Relaxed structures: Pm-3m ThRh3(100) on Im-3m Cr(100)

1 cell of ThRh3(100) on 2 of Cr(100), with [001] along [011]; the film is strained by +1.9% and +1.9% in the plane and −1.8% along its normal. The learned potential PET-MAD placed the film on the substrate, for up to three pairs of terminations. DFT then relaxed up to 6 Å on each side of the interface, with the rest of the substrate held and the rest of the film rigid, and the same atoms of each slab alone.

The interface (16 Cr, 9 Rh and 3 Th atoms), relaxed in r2SCAN+rVV10:
28
Lattice="2.9508 2.9508 0 -2.9508 2.9508 0 0 0 35.84" pbc="T T F"
Cr -1.475 1.475 6.946
Cr 1.475 1.475 6.946
Cr 0 0 8.421
Cr 0 2.951 8.421
Cr -1.475 1.475 9.897
Cr 1.475 1.475 9.897
Cr 0 0 11.372
Cr 0 2.951 11.372
Cr -1.475 1.475 12.854
Cr 1.475 1.476 12.854
Cr 0 0 14.313
Cr 0 2.951 14.33
Cr -1.475 1.476 15.803
Cr 1.475 1.476 15.803
Cr 0 0 17.203
Cr 0 2.951 17.266
Rh -1.476 1.476 18.77
Rh 1.475 1.476 18.77
Rh 0 2.951 20.821
Th 0 0 20.857
Rh -1.476 1.476 22.838
Rh 1.475 1.476 22.838
Th -0.001 0 24.827
Rh 0 2.952 24.82
Rh -1.472 4.427 26.865
Rh 1.472 4.422 26.862
Rh 0.003 2.947 28.673
Th 0.001 0.002 28.844

The strained slab of Pm-3m ThRh3(100) alone (9 Rh and 3 Th atoms), relaxed in r2SCAN+rVV10:
12
Lattice="2.9508 2.9508 0 -2.9508 2.9508 0 0 0 23.04" pbc="T T F"
Rh -1.473 4.423 6.574
Rh 1.47 4.424 6.574
Th -0.002 0.002 8.391
Rh -0.002 2.952 8.514
Rh -1.477 1.476 10.431
Rh 1.474 1.476 10.431
Rh -0.001 2.953 12.406
Th 2.949 2.952 12.413
Rh 1.471 4.423 14.447
Rh -1.474 4.427 14.45
Rh 0.002 2.948 16.259
Th 0 0.003 16.43
